Relaxed crystal structures

Ni2Te (P4/nmm), no spin, relaxed in r2SCAN+rVV10:
{"group": "P4/nmm", "origin": 2, "cell": {"a": 3.827, "c": 5.96}, "sites": [["Ni", "2a", 0.75, 0.25, 0], ["Ni", "2c", 0.25, 0.25, 0.2799], ["Te", "2c", 0.25, 0.25, 0.71]]}

PdPtTe (P4/nmm), relaxed in r2SCAN+rVV10:
{"group": "P4/nmm", "origin": 2, "cell": {"a": 4.18, "c": 6.432}, "sites": [["Pt", "2a", 0.75, 0.25, 0], ["Pd", "2c", 0.25, 0.25, 0.2976], ["Te", "2c", 0.25, 0.25, 0.7146]]}

PdPtTe (P21/m), no spin, relaxed in r2SCAN+rVV10:
{"group": "P2_1/m", "cell": {"a": 5.138, "b": 3.821, "c": 6.379, "beta": 110.59}, "sites": [["Pt", "2e", 0.8093, 0.25, 0.0162], ["Pd", "2e", 0.3377, 0.25, 0.333], ["Te", "2e", 0.2941, 0.25, 0.7332]]}
